Computed properties of K2LaO6At (Fm-3m)

The starting structure is a guess, made by putting other elements into another crystal's structure, with its cell estimated from like compounds, by learned potentials and a fit to DFT's volumes.

Structure relaxed by HSE06 in the program VASP. Relaxed separately: r2SCAN (VASP) and the machine-learned potential PET-MAD-S 1.6.

Computing times, on virtual CPUs of a shared Intel Xeon server
Method | k-points | One run
HSE06 (VASP) | 2×2×2 | 5.8 min on 1 CPU
r2SCAN (VASP) | 5×5×5 | 2.6 min on 1 CPU
LAK (VASP) | 5×5×5 | 5.6 min on 1 CPU
TASK (VASP) | 5×5×5 | 2.8 min on 1 CPU
PET-MAD-S 1.6 | n/a | under 1 s on 1 CPU
One run is the wall time to compute the 10-atom cell from scratch, at fixed geometry with those k-points, plus any analysis of its bands, orbitals and charges, which differs between methods. Semilocal runs correct the energies, forces and stresses of HSE06 (VASP) for a coarse k-mesh, and a single run's time leaves them out.

Spin-orbit coupling splits the 6p bands of At by 2 eV or more, so the gaps, masses and densities of states of a method without it are rough. The HSE06 k-mesh is coarse, which can put its gap about 0.1 eV off.

The crystal is cubic (Fm-3m). Its primitive cell in fractional coordinates:
a, b, c = 6.116, 6.116, 6.116 Å; α, β, γ = 60°, 60°, 60°
O 0.7279 0.2721 0.2721
O 0.2721 0.7279 0.7279
O 0.2721 0.7279 0.2721
O 0.7279 0.2721 0.7279
O 0.2721 0.2721 0.7279
O 0.7279 0.7279 0.2721
K 0.25 0.25 0.25
K 0.75 0.75 0.75
La 0 0 0
At 0.5 0.5 0.5

At 0 K, PBEsol in the program VASP finds it unstable, with imaginary vibration at the zone centre (down to 35i cm⁻¹).

Property | Method and value
Band gap (eV) | HSE06 gives 2.66, r2SCAN gives 1.38
Formation energy (eV/atom) | HSE06 gives −1.668, r2SCAN gives −1.839
Volume per atom (Å³) | HSE06 gives 16.18, r2SCAN gives 16.30, PET-MAD-S 1.6 gives 16.48
Bulk modulus (GPa) | PET-MAD-S 1.6 gives 98
Harmonic-mean electron mass (m_e) | r2SCAN gives 0.425
Shear modulus (GPa) | PET-MAD-S 1.6 gives 46

In HSE06 the gap is nearly direct; the valence edge is mainly O p; the conduction edge is mainly O p and At s.